Relaxed structures: amorphous Sb28In12Te60

A learned potential made each cell by melting and quenching, and DFT then relaxed it at 0 K.

A cell of the glass, with its volume free (12 In, 28 Sb and 60 Te atoms), relaxed in r2SCAN+rVV10:
100
Lattice="15.2225 0 0 0 15.2225 0 0 0 15.2225" pbc="T T T"
In 6.48 4.197 0.096
Te 4.631 0.173 0.207
Te 11.948 4.557 0.272
Te 0.785 14.989 0.333
Sb 8.529 7.477 0.49
Te 0.98 9.8 0.594
Te 7.635 12.944 0.644
Sb 4.445 12.34 0.758
Sb 0.258 5.74 0.869
In 14.228 1.895 1.132
Sb 3.097 6.08 1.3
Sb 11.362 1.996 1.435
Sb 12.036 9.759 1.45
Te 5.237 9.59 1.604
Te 9.808 5.457 1.944
Te 6.525 6.266 2.194
Te 1.903 11.822 2.229
Te 6.965 2.273 2.261
Te 9.4 9.761 2.585
Te 2.937 2.912 2.801
Te 10.637 14.166 2.912
Sb 0.186 3.748 2.994
Te 13.045 7.596 3.131
In 7.804 14.801 3.286
Sb 2.627 0.191 3.657
Te 5.049 13.964 3.918
Te 1.695 8.091 3.961
Te 11.536 3.152 4.061
Sb 3.652 10.178 4.114
In 10.303 7.501 4.186
Te 13.77 11.578 4.161
In 8.611 3.325 4.344
Te 14.166 0.382 4.499
Sb 10.65 11.766 4.866
Te 7.671 11.754 5.111
In 11.132 0.532 5.176
Sb 13.768 9.15 5.618
Te 8.293 0.927 5.89
Te 8.831 5.726 5.875
Te 5.526 8.301 5.858
Te 5.242 3.952 6.109
Sb 3.033 6.73 6.108
Te 2.388 0.595 6.512
Te 1.161 4.152 6.505
Te 11.04 9.183 6.548
Te 2.646 11.621 6.617
Sb 14.213 13.336 6.664
In 14.593 1.943 6.815
Te 11.404 13.647 7.143
Sb 4.581 14.033 7.377
Te 12.283 3.597 7.563
In 4.956 10.365 7.717
Te 7.206 12.167 7.832
Sb 6.484 5.829 7.993
Sb 14.437 5.959 7.95
Te 1.431 8.144 8.043
Sb 3.557 2.85 8.076
Te 13.605 10.928 8.282
Te 8.304 3.72 8.805
Te 14.524 0.123 9.007
Te 5.708 1.026 9.098
Sb 10.404 5.75 9.213
Te 3.188 13.179 9.687
Te 10.193 0.719 9.912
Te 8.425 7.817 9.916
Te 12.877 7.766 9.895
Sb 12.685 2.201 10.116
Te 0.258 4.623 10.22
Te 4.637 5.081 10.249
Te 4.677 9.279 10.296
Te 0.197 11.286 10.335
In 2.5 6.94 10.377
Te 11.111 11.154 10.786
Te 7.478 13.396 11.445
Sb 4.371 15.131 11.393
Te 11.38 4.577 11.621
Sb 8.825 2.808 11.655
Te 2.055 1.531 11.772
Sb 6.533 7.232 11.919
In 5.575 11.416 11.962
Sb 13.954 6.208 12.055
Sb 13.471 10.14 12.077
Sb 10.848 14.258 12.371
Te 1.143 7.883 12.63
Te 6.18 2.283 12.658
Sb 0.069 14.137 12.898
Te 13.113 0.72 12.971
In 9.878 10.366 13.148
Te 8.38 5.48 13.531
Te 3.244 11.829 13.451
Te 7.191 9.62 13.606
In 7.028 14.978 13.85
Te 9.638 1.081 14.033
Te 15.1 3.781 14.082
Te 3.978 4.87 14.112
Te 13.589 12.158 14.171
Te 11.42 8.2 14.345
Sb 2.552 2.108 14.581
Sb 3.373 8.483 14.94
Te 10.346 12.498 15.019

A cell of the glass, with its volume free (12 In, 28 Sb and 60 Te atoms), relaxed in r2SCAN+rVV10:
100
Lattice="15.3041 0 0 0 15.3041 0 0 0 15.3041" pbc="T T T"
Te 7.697 6.202 0.36
Te 3.231 12.585 0.369
In 7.635 0.746 0.757
Te 11.647 4.059 0.813
Sb 12.071 1.297 1.114
Te 11.458 12.35 1.088
Te 0.674 2.129 1.212
Te 3.84 7.891 1.437
In 12.852 9.922 1.422
Te 4.877 0.741 1.656
Te 6.628 10.865 1.776
Te 0.257 9.393 2.132
Sb 8.564 4.231 2.227
Sb 14.497 4.383 2.19
Te 10.618 8.339 2.3
In 9.354 10.927 2.299
Te 14.67 13.755 2.522
Te 9.741 0.712 2.626
Sb 4.007 3.32 2.558
Sb 6.307 8.215 2.759
In 0.783 11.668 3.742
Te 6.206 4.658 3.786
Te 3.599 12.15 3.996
Sb 0.582 0.452 4.127
Te 1.379 5.069 4.2
Te 13.528 1.976 4.395
Te 9.955 5.569 4.38
Sb 11.745 13.53 4.351
Sb 13.305 6.773 4.68
In 4.198 14.863 4.782
Te 4.357 8.345 4.925
Te 9.364 12.095 4.886
Te 7.078 14.997 4.9
Sb 0.644 8.03 4.974
Te 12.427 10.935 5.287
Te 3.635 2.232 5.541
Te 10.32 3.267 5.947
Sb 14.647 4.662 6.147
Te 15.114 10.657 6.199
Sb 6.404 2.132 6.336
Sb 9.812 8.732 6.6
Te 0.285 14.335 6.559
In 4.049 11.62 6.769
Te 11.165 14.828 6.981
Te 6.705 10.738 7.138
Te 12.194 7.334 7.227
Sb 13.642 1.001 7.477
Sb 5.258 7.937 7.61
Te 4.85 5.004 7.719
Te 3.9 14.295 7.722
Te 0.406 6.839 7.792
Sb 6.662 14.895 7.854
Te 8.102 6.928 8.043
Te 2.62 9.651 8.108
Sb 10.263 4.416 8.586
Te 10.191 10.603 8.727
Sb 12.531 12.747 8.735
In 2.327 5.04 8.833
Te 1.06 2.536 8.884
Te 8.08 2.814 9.472
Te 11.863 2.387 9.744
Te 14.234 10.385 9.909
Te 6.618 11.102 9.909
Te 14.521 14.679 9.937
In 14.304 3.678 10.391
Sb 11.847 8.919 10.431
Sb 4.033 10.088 10.738
Te 10.687 13.277 10.836
Te 5.801 0.064 10.874
Sb 8.402 8.131 10.868
Te 14.307 6.42 11.045
Te 2.642 12.615 10.983
Te 4.463 3.153 11.184
In 7.058 4.61 11.425
Te 5.843 7.186 11.59
Te 2.788 5.384 11.677
Te 9.777 5.791 11.91
Sb 8.325 0.491 12.101
In 0.544 11.095 12.159
In 12.859 14.483 12.233
Sb 11.43 10.57 12.805
Te 2.162 0.679 12.881
Te 1.76 8.726 12.97
Te 14.023 2.798 13.109
Te 5.785 10.871 13.147
Sb 4.659 13.512 13.194
Sb 13.294 5.581 13.593
Sb 4.836 1.982 13.831
Te 8.958 9.443 13.761
Te 11.059 0.479 13.903
Te 7.844 2.747 13.869
Sb 1.405 3.499 14.009
Te 14.41 12.708 13.992
Te 13.29 8.84 14.064
Te 7.607 13.878 14.259
In 3.604 9.835 14.736
Sb 10.215 7.114 14.772
Te 4.258 4.438 15.089
Sb 1.116 14.503 15.134
Te 0.305 6.006 15.302

A cell of the glass, with its volume free (12 In, 28 Sb and 60 Te atoms), relaxed in r2SCAN+rVV10:
100
Lattice="15.249 0 0 0 15.249 0 0 0 15.249" pbc="T T T"
Te 7.938 1.539 0.152
Sb 13.095 8.133 0.283
Te 2.871 11.607 0.27
Te 0.714 3.713 0.426
Te 11.064 13.741 0.516
In 8.754 6.606 0.734
Te 7.103 12.257 0.665
Te 4.866 4.688 0.875
Te 6.224 7.964 1.436
Te 10.138 9.079 1.355
Te 13.884 10.639 1.512
Sb 3.872 2.302 2.102
In 2.254 13.813 2.14
Te 0.214 0.596 2.156
Sb 6.205 0.554 2.225
In 12.761 15.153 2.326
Te 11.328 2.306 2.438
In 2.892 10.163 2.648
Te 13.275 6.658 2.687
Sb 7.599 10.174 2.775
Sb 11.408 11.533 2.933
Te 8.793 4.968 2.998
Te 2.138 7.425 3.229
Te 0.903 11.823 3.902
Sb 6.539 6.323 3.996
Sb 0.27 4.079 4.172
Te 5.1 10.717 4.249
Te 3.98 14.683 4.338
Te 7.378 1.857 4.548
Sb 14.854 8.25 4.504
Te 8.377 12.97 4.488
Te 12.693 13.493 4.706
Sb 10.204 1.344 4.842
Te 3.057 3.855 4.961
Sb 10.409 7.425 5.398
Te 7.787 8.498 5.367
Te 11.61 10.042 5.445
Te 14.452 1.777 5.478
Sb 3.725 7.815 5.674
Sb 2.93 12.2 5.924
Te 11.06 3.714 6.066
Te 14.578 5.943 6.139
In 6.543 14.773 6.256
Sb 2.21 1.275 6.504
Sb 10.29 12.895 6.505
Te 6.744 4.588 6.771
Te 1.813 9.485 6.846
Sb 2.601 5.616 7.314
Te 1.233 13.894 7.623
Te 4.808 1.44 7.904
Te 5.455 12.489 7.927
In 9.279 4.718 8.025
Te 8.915 15.197 7.967
Sb 13.753 2.746 8.102
Te 10.289 7.32 8.219
Te 13.416 9.009 8.178
Te 13.093 15.213 8.339
Te 13.672 11.756 8.435
Te 1.258 2.673 8.887
Sb 5.088 5.301 8.897
Te 5.466 8.203 8.885
Te 9.093 11.157 9.135
In 3.644 14.382 9.071
Te 1.874 10.531 9.879
Te 1.214 6.377 10.047
Sb 7.6 13.562 9.968
Te 10.308 3.22 10.121
In 11.656 12.054 10.362
In 3.241 8.232 10.71
Sb 14.633 8.517 10.657
In 7.034 9.872 10.74
Te 11.655 14.847 10.729
Te 12.724 6.351 10.995
Te 6.597 1.217 11.441
Sb 0.359 13.691 11.471
Te 14.322 2.388 11.739
Te 2.94 14.832 11.727
Te 5.232 11.78 11.809
Te 2.994 3.839 12.184
Te 6.883 5.179 12.415
Te 1.097 11.204 12.465
Sb 9.021 3.296 12.566
Te 12.027 10.393 12.64
Te 9.186 13.628 12.565
Sb 14.552 5.366 12.874
Te 4.237 7.638 13.239
Te 8.016 8.916 13.206
Sb 1.387 1.86 13.561
Sb 5.42 3.041 13.599
Te 10.318 5.769 13.731
Sb 6.809 14.759 13.713
Te 12.442 2.022 13.774
Te 15.088 14.268 14.182
Sb 5.481 10.395 14.335
Te 0.443 7.831 14.371
Sb 9.447 11.162 14.375
In 13.111 12.309 14.431
In 2.539 5.61 14.529
Sb 12.67 4.559 14.999
Te 3.756 0.392 15.239

A cell of the glass, with its volume free (12 In, 28 Sb and 60 Te atoms), relaxed in r2SCAN+rVV10:
100
Lattice="15.21 0 0 0 15.21 0 0 0 15.21" pbc="T T T"
Sb 5.086 3.964 0.018
Sb 11.085 10.858 0.22
Sb 2.063 6.825 0.415
Sb 0.183 11.59 0.415
Te 2.497 1.775 0.861
Sb 4.547 12.826 0.869
Te 12.585 13.217 1.008
Te 11.093 5.898 1.091
Sb 0.089 0.305 1.237
In 8.133 13.961 1.416
Te 14.968 5.535 1.48
In 13.569 8.01 1.566
Te 7.895 8.417 1.946
Te 7.209 3.399 1.971
In 12.325 3.597 2.112
Te 3.894 5.685 2.274
Te 1.45 13.338 2.409
Te 5.664 14.969 2.419
In 8.657 5.799 2.512
Te 0.886 9.394 2.501
Te 10.114 1.839 3.015
Te 11.719 9.54 3.071
Sb 1.816 3.625 3.315
Te 4.269 10.943 3.348
Te 14.339 1.905 3.471
Te 9.601 12.876 3.587
Sb 11.785 14.735 3.872
In 6.228 8.914 4.05
In 14.116 10.272 4.311
Sb 6.136 12.675 4.668
Te 3.46 1.654 4.791
Sb 2.623 7.458 4.986
Te 12.625 4.49 5.092
Sb 6.115 3.828 5.194
Sb 1.055 0.087 5.253
Te 8.606 5.351 5.371
Te 13.94 12.77 5.527
Te 7.399 1.205 5.735
Sb 10.163 2.831 5.727
Te 5.255 6.903 5.782
Te 1.318 5.07 5.979
Te 7.226 10.436 6.315
Te 14.235 8.334 6.44
Sb 11.826 6.82 6.507
Sb 1.738 12.774 6.465
Te 11.526 0.148 6.705
Sb 9.181 13.788 6.89
Te 2.365 9.451 7.05
Te 4.62 13.355 7.009
Te 10.538 11.131 7.101
Te 0.028 1.292 7.585
Sb 2.696 2.811 7.712
Te 5.395 4.116 8.026
In 4.917 10.457 8.138
Sb 13.237 11.053 8.068
In 6.839 1.568 8.528
Te 8.492 7.801 8.497
Te 12.844 5.412 8.754
Te 1.946 6.548 8.986
Te 8.989 3.614 9.073
Sb 0.88 13.887 9.091
Te 4.128 0.472 9.399
Te 13.193 13.596 9.596
Te 8.562 14.6 9.571
Te 5.591 7.91 9.659
Sb 14.436 7.444 9.816
Sb 9.353 10.138 9.83
Te 1.542 3.947 10.161
Te 0.965 11.02 10.171
Te 12.054 9.419 10.282
Te 12.589 2.034 10.602
Te 5.404 11.807 10.787
Sb 9.094 6.075 10.967
Te 3.071 7.934 11.095
Sb 9.852 2.037 11.257
Sb 6.303 5.253 11.583
Te 0.827 1.28 11.759
Sb 3.64 1.839 11.84
Sb 13.795 11.723 11.766
In 6.248 9.443 12.031
Sb 2.704 12.802 12.143
In 12.665 4.164 12.426
Te 14.403 6.339 12.429
Te 8.928 8.745 12.573
In 7.49 13.853 12.719
Te 10.666 12.269 12.772
Te 6.652 2.729 12.856
Te 9.966 4.221 13.208
Te 2.625 5.107 13.439
Te 0.05 13.671 13.452
Te 4.465 14.784 13.585
Sb 11.685 14.675 13.883
In 0.85 2.991 14.067
Te 2.62 10.773 14.147
Te 13.105 9.29 14.247
Te 6.64 6.263 14.275
Te 4.842 8.465 14.323
Te 13.322 2.5 14.719
Te 9.287 0.652 14.881
Te 7.065 11.731 15.198

A cell of the glass, with its volume free (12 In, 28 Sb and 60 Te atoms), relaxed in r2SCAN+rVV10:
100
Lattice="15.2086 0 0 0 15.2086 0 0 0 15.2086" pbc="T T T"
Te 15.062 3.612 0.172
Te 5.363 9.54 0.261
Te 9.987 2.639 0.535
Te 7.337 5.709 0.598
Te 9.116 10.065 0.748
Te 11.559 6.036 0.966
In 12.788 2.303 1.123
Sb 5.123 12.605 1.135
Sb 0.138 12.846 1.054
Te 3.235 5.871 1.21
In 11.866 9.042 1.26
Sb 6.392 1.878 1.614
Te 14.885 7.895 1.842
Te 10.287 13.781 2.036
In 8.371 7.728 2.227
Te 2.556 11.821 2.252
Te 4.393 0.012 2.463
Sb 3.915 8.319 2.51
Te 13.389 11.401 2.683
Sb 0.727 5.326 2.811
Te 14.95 14.915 3.021
In 8.882 11.586 3.156
Te 5.519 4.02 3.474
Te 8.266 1.04 3.841
Te 12.033 2.287 3.864
Te 10.764 8.025 3.874
Sb 0.222 9.794 3.924
In 12.222 14.631 3.913
Te 1.532 2.56 3.973
Te 6.13 11.679 3.959
Te 6.209 7.82 4.063
In 6.258 14.41 4.735
Te 2.411 6.68 4.842
Te 9.128 5.016 4.881
Te 13.586 5.525 4.917
Sb 2.123 14.73 5.178
Te 9.871 10.165 5.359
Sb 7.202 3.11 5.566
Sb 3.328 4.069 5.673
Te 2.399 11.839 5.802
Sb 14.208 2.89 5.886
Te 13.622 9.536 6.079
Te 11.959 13.509 6.421
Te 4.534 0.402 6.739
Sb 4.191 8.8 6.753
Te 8.05 13.272 6.788
Sb 14.937 7.196 6.939
Sb 10.951 5.529 7.009
Te 0.161 15.07 7.209
Sb 9.987 0.138 7.371
Te 5.279 6.228 7.427
Te 1.188 4.191 7.743
Te 11.81 2.977 7.888
Te 6.138 10.314 8.299
Sb 1.231 11.774 8.327
In 5.538 13.271 8.3
Te 2.091 8.966 8.757
Te 8.99 6.38 8.868
Sb 1.642 1.635 8.964
Te 7.283 1.654 8.968
Te 9.773 11.141 9.045
Te 13.673 6.483 9.331
Te 12.152 9.785 9.499
Sb 3.461 6.081 9.691
Te 3.19 13.014 9.934
Te 13.254 13.985 9.976
Sb 10.334 14.131 10.067
Te 14.601 2.938 10.434
Sb 8.877 3.378 10.541
Te 3.906 3.41 10.649
In 11.127 7.142 10.57
Te 7.064 14.407 10.59
Sb 4.507 10.113 10.688
Te 5.582 7.382 11.162
Te 10.781 1.427 11.566
In 12.953 11.566 11.644
In 9.043 10.646 11.759
In 13.839 0.649 12.096
Te 1.221 6.511 12.082
Te 12.36 4.829 12.22
Te 0.487 11.651 12.202
Te 6.461 11.661 12.232
Te 1.492 0.409 12.339
Sb 1.564 3.473 12.341
Te 7.159 3.481 12.775
Te 9.708 8.134 12.805
Sb 5.647 0.856 12.91
Te 10.738 12.395 13.228
Sb 3.69 6.637 13.518
Te 12.988 9.102 13.717
Sb 3.179 9.442 13.682
Te 3.807 13.56 13.877
In 10.113 0.236 14.077
Sb 9.566 5.05 14.218
Sb 13.783 6.126 14.275
Sb 0.366 10.136 14.572
Te 7.383 14.727 14.727
Te 4.036 2.594 14.771
Te 12.977 15.078 14.753
Sb 2.266 0.36 15.106
